Relaxed structures from a DFT study of CpH adsorbed on Al/Co-terminated CoAl(110)

They can include metastable forms and reference structures, such as a clean host or a free molecule. Learned potentials proposed many of the starting structures, and made any amorphous part.

A slab (Al32C5Co32H6), relaxed in rev-vdW-DF2 with the first 32 atoms held:
75
Lattice="9.8332 0 0 -3.2777 9.2708 0 0 0 22.5" pbc="T T F"
Al 0 0 6
Co 2.458 0 6
Al 4.917 0 6
Co 7.375 0 6
Co -0.819 2.318 6
Al 1.639 2.318 6
Co 4.097 2.318 6
Al 6.555 2.318 6
Al -1.639 4.635 6
Co 0.819 4.635 6
Al 3.278 4.635 6
Co 5.736 4.635 6
Co -2.458 6.953 6
Al 0 6.953 6
Co 2.458 6.953 6
Al 4.917 6.953 6
Co 0.819 1.159 8.007
Al 3.278 1.159 8.007
Co 5.736 1.159 8.007
Al 8.194 1.159 8.007
Al 0 3.477 8.007
Co 2.458 3.477 8.007
Al 4.917 3.477 8.007
Co 7.375 3.477 8.007
Co -0.819 5.794 8.007
Al 1.639 5.794 8.007
Co 4.097 5.794 8.007
Al 6.555 5.794 8.007
Al -1.639 8.112 8.007
Co 0.819 8.112 8.007
Al 3.278 8.112 8.007
Co 5.736 8.112 8.007
Co 2.441 0.013 10.015
Co -0.805 2.301 10.008
Co 4.079 2.33 10.015
Al 6.555 2.315 9.994
Co 0.84 4.628 10.008
Co 5.731 4.641 9.983
Al 8.185 4.642 10.007
Co 2.466 6.945 9.991
Al 0.002 6.955 9.994
Al 4.916 6.953 10.003
Co 7.368 6.957 9.983
Al 1.652 9.262 10.015
Co 4.107 9.266 9.991
Al 0.002 0.001 10.056
Al 1.639 2.317 10.06
Al 3.278 4.633 10.055
Co 5.767 1.18 11.924
Co 7.354 3.452 11.911
Co -0.804 5.823 11.912
Co 4.134 5.836 11.947
Co 0.81 8.076 11.924
Co 5.708 8.063 11.947
Al 3.341 1.114 12.042
Al -0.054 3.516 12.022
Al 8.202 1.147 12.111
Co 0.839 1.198 12.127
Co 2.43 3.446 12.126
Al 4.928 3.496 12.081
Al 1.652 5.791 12.111
Al 6.585 5.773 12.14
Al -1.655 8.096 12.08
Al 3.255 8.127 12.149
C 1.817 1.272 13.96
C 2.687 2.501 13.961
C 0.443 1.695 14.098
C 1.832 3.657 14.096
H -0.406 3.768 14.262
H 2.186 0.349 14.416
H 3.68 2.46 14.417
H -0.269 1.025 14.587
C 0.467 3.151 14.563
H 2.229 4.551 14.585
H 0.449 3.167 15.673

A slab (Al32C5Co32H6), relaxed in rev-vdW-DF2 with the first 32 atoms held:
75
Lattice="9.8332 0 0 -3.2777 9.2708 0 0 0 22.5" pbc="T T F"
Al 0 0 6
Co 2.458 0 6
Al 4.917 0 6
Co 7.375 0 6
Co -0.819 2.318 6
Al 1.639 2.318 6
Co 4.097 2.318 6
Al 6.555 2.318 6
Al -1.639 4.635 6
Co 0.819 4.635 6
Al 3.278 4.635 6
Co 5.736 4.635 6
Co -2.458 6.953 6
Al 0 6.953 6
Co 2.458 6.953 6
Al 4.917 6.953 6
Co 0.819 1.159 8.007
Al 3.278 1.159 8.007
Co 5.736 1.159 8.007
Al 8.194 1.159 8.007
Al 0 3.477 8.007
Co 2.458 3.477 8.007
Al 4.917 3.477 8.007
Co 7.375 3.477 8.007
Co -0.819 5.794 8.007
Al 1.639 5.794 8.007
Co 4.097 5.794 8.007
Al 6.555 5.794 8.007
Al -1.639 8.112 8.007
Co 0.819 8.112 8.007
Al 3.278 8.112 8.007
Co 5.736 8.112 8.007
Al 0 0.001 10.04
Co 2.451 0.002 9.988
Al 4.908 0.004 10.012
Co -0.812 2.315 9.986
Al 1.64 2.317 10.009
Co 4.094 2.32 9.987
Al 6.558 2.318 9.996
Al -1.628 4.631 10.015
Co 0.827 4.633 9.992
Co 5.724 4.65 10.007
Co 2.472 6.943 10.013
Al -0.005 6.95 10
Al 4.911 6.952 10.048
Co 7.357 6.96 10.01
Co 4.106 9.26 10.005
Al 3.284 4.64 10.055
Co 0.844 1.187 11.948
Co 5.752 1.178 11.924
Co 2.442 3.438 11.945
Co 7.368 3.452 11.923
Co -0.805 5.81 11.937
Co 0.796 8.09 11.917
Co 5.725 8.104 12.036
Al 3.298 1.139 12.138
Al 8.202 1.181 12.082
Al 4.918 3.449 12.072
Al -0.015 3.491 12.146
Al 6.605 5.737 12.072
Al 1.637 5.785 12.093
Co 4.136 5.831 12.141
Al -1.626 8.118 12.103
Al 3.205 8.159 12.087
H 5.812 8.495 13.729
C 5.162 6.245 13.93
C 3.774 5.87 14.176
H 5.934 5.543 14.287
C 5.337 7.684 14.429
H 3.494 4.871 14.515
C 3.105 7.048 14.742
C 3.969 8.089 14.869
H 2.045 7.077 15.001
H 6.088 7.729 15.24
H 3.717 9.093 15.21
